Relaxed structures: Fm-3m Ag(111) on I4/mmm Dy2O2Te(103)

9 cells of Ag(111) on 2 of Dy2O2Te(103), with [1-32] along [010]; the film is strained by +3.0% and −0.8% in the plane and −0.6% along its normal. The learned potential PET-MAD placed the film on the substrate, for up to three pairs of terminations. DFT then relaxed up to 6 Å on each side of the interface, with the rest of the substrate held and the rest of the film rigid, and the same atoms of each slab alone.

The interface (Ag45Dy32O32Te16), relaxed in r2SCAN+rVV10:
125
Lattice="-7.797 0 0 -1.9493 -8.5114 0 0 0 46.08" pbc="T T F"
O -7.796 -1.936 6.678
O -3.897 -1.936 6.678
Te -5.855 -6.76 7.338
Te -1.957 -6.76 7.338
Dy -5.851 -1.149 7.395
Dy -1.952 -1.149 7.395
Dy -7.799 -4.039 7.46
Dy -3.9 -4.039 7.46
O -5.849 -3.223 8.12
O -1.95 -3.223 8.12
O -7.797 -4.506 9.578
O -3.898 -4.506 9.578
Dy -7.798 -6.677 10.142
Dy -3.9 -6.677 10.142
Te -7.795 -0.936 10.181
Te -3.897 -0.936 10.181
Dy -5.849 -3.745 10.323
Dy -1.95 -3.745 10.323
O -5.848 -5.875 10.931
O -1.949 -5.875 10.931
O -7.797 -7.216 12.333
O -3.898 -7.216 12.333
Te -7.797 -3.63 13.041
Te -3.898 -3.63 13.041
Dy -5.848 -0.833 13.003
Dy -1.949 -0.833 13.003
Dy -5.848 -6.428 13.078
Dy -1.949 -6.428 13.078
O -7.797 -0.044 13.749
O -3.898 -0.044 13.749
O -5.848 -1.384 15.165
O -1.949 -1.384 15.165
Dy -5.848 -3.511 15.836
Dy -1.949 -3.511 15.836
Te -7.797 -6.309 15.873
Te -3.898 -6.309 15.873
Dy -7.797 -0.595 15.911
Dy -3.898 -0.595 15.911
O -7.797 -2.723 16.582
O -3.898 -2.723 16.582
O -5.848 -4.062 17.998
O -1.949 -4.062 17.998
Dy -5.848 -6.19 18.669
Dy -1.949 -6.19 18.669
Dy -7.797 -3.273 18.744
Dy -3.898 -3.273 18.744
Te -5.848 -0.476 18.706
Te -1.949 -0.476 18.706
O -7.797 -5.401 19.414
O -3.898 -5.401 19.414
O -5.848 -6.74 20.831
O -1.949 -6.74 20.831
Te -5.848 -3.154 21.539
Te -1.949 -3.154 21.539
Dy -7.797 -0.357 21.501
Dy -3.898 -0.357 21.501
Dy -7.797 -5.952 21.576
Dy -3.898 -5.952 21.576
O -7.797 -8.08 22.247
O -3.898 -8.08 22.247
O -7.798 -0.899 23.658
O -3.896 -0.895 23.673
Te -1.956 -5.814 24.343
Dy -7.803 -3.024 24.319
Dy -3.891 -3.026 24.321
Te -5.854 -5.877 24.398
Dy -5.851 -0.117 24.415
Dy -1.944 -0.108 24.419
O -5.844 -2.248 25.049
O -1.952 -2.233 25.061
O -7.8 -3.559 26.477
O -3.89 -3.564 26.488
Te -1.939 -8.456 27.141
Dy -7.796 -5.696 27.115
Dy -3.885 -5.689 27.155
Dy -5.849 -2.803 27.21
Dy -1.943 -2.797 27.228
Te -3.892 -0.01 27.386
O -5.854 -4.942 27.74
O -1.934 -4.944 27.78
Ag -6.935 -7.543 30.002
Ag -6.268 -4.706 30.049
Ag -2.789 -0.985 29.974
Ag -7.786 0 29.981
Ag -1.294 -5.614 30.065
Ag -3.48 -3.765 30.1
Ag -8.385 -2.792 30.11
Ag -5.606 -1.871 30.136
Ag -4.088 -6.625 30.167
Ag -8.581 -7.288 32.33
Ag -3.602 -8.263 32.377
Ag -5.788 -6.339 32.396
Ag -2.952 -5.387 32.422
Ag -7.928 -4.454 32.394
Ag -5.132 -3.512 32.413
Ag -2.307 -2.54 32.381
Ag -7.268 -1.572 32.414
Ag -4.453 -0.64 32.394
Ag -5.273 -7.963 34.717
Ag -2.457 -7.018 34.717
Ag -7.439 -6.072 34.717
Ag -4.623 -5.126 34.717
Ag -1.808 -4.181 34.717
Ag -6.789 -3.235 34.717
Ag -3.973 -2.289 34.717
Ag -1.158 -1.343 34.717
Ag -6.139 -0.398 34.717
Ag -6.937 -7.696 37.035
Ag -4.122 -6.75 37.035
Ag -9.103 -5.804 37.035
Ag -6.287 -4.859 37.035
Ag -3.472 -3.913 37.035
Ag -8.453 -2.967 37.035
Ag -5.638 -2.021 37.035
Ag -2.822 -1.076 37.035
Ag -7.803 -0.13 37.035
Ag -3.618 -8.368 39.37
Ag -8.599 -7.422 39.37
Ag -5.784 -6.476 39.37
Ag -2.968 -5.531 39.37
Ag -7.949 -4.585 39.37
Ag -5.134 -3.639 39.37
Ag -2.318 -2.694 39.37
Ag -7.3 -1.748 39.37
Ag -4.484 -0.802 39.37

The strained slab of Fm-3m Ag(111) alone (Ag45), relaxed in r2SCAN+rVV10:
45
Lattice="-7.797 0 0 -1.9493 -8.5114 0 0 0 22.4" pbc="T T F"
Ag -9.727 -8.508 6.547
Ag -6.914 -7.565 6.545
Ag -4.095 -6.619 6.546
Ag -9.078 -5.67 6.545
Ag -6.26 -4.729 6.545
Ag -3.448 -3.781 6.546
Ag -8.423 -2.833 6.546
Ag -5.613 -1.889 6.542
Ag -2.798 -0.944 6.545
Ag -3.59 -8.239 8.88
Ag -8.574 -7.294 8.882
Ag -5.758 -6.349 8.882
Ag -2.939 -5.4 8.883
Ag -7.922 -4.454 8.881
Ag -5.109 -3.512 8.883
Ag -2.29 -2.564 8.881
Ag -7.27 -1.614 8.883
Ag -4.453 -0.671 8.881
Ag -5.252 -7.972 11.204
Ag -2.437 -7.026 11.204
Ag -7.418 -6.081 11.204
Ag -4.603 -5.135 11.204
Ag -1.787 -4.189 11.204
Ag -6.768 -3.244 11.204
Ag -3.953 -2.298 11.204
Ag -1.137 -1.352 11.204
Ag -6.119 -0.406 11.204
Ag -6.917 -7.705 13.522
Ag -4.101 -6.759 13.522
Ag -9.082 -5.813 13.522
Ag -6.267 -4.867 13.522
Ag -3.451 -3.922 13.522
Ag -8.433 -2.976 13.522
Ag -5.617 -2.03 13.522
Ag -2.801 -1.085 13.522
Ag -7.783 -0.139 13.522
Ag -3.597 -8.377 15.858
Ag -8.579 -7.431 15.858
Ag -5.763 -6.485 15.858
Ag -2.947 -5.54 15.858
Ag -7.929 -4.594 15.858
Ag -5.113 -3.648 15.858
Ag -2.297 -2.703 15.858
Ag -7.279 -1.757 15.858
Ag -4.463 -0.811 15.858
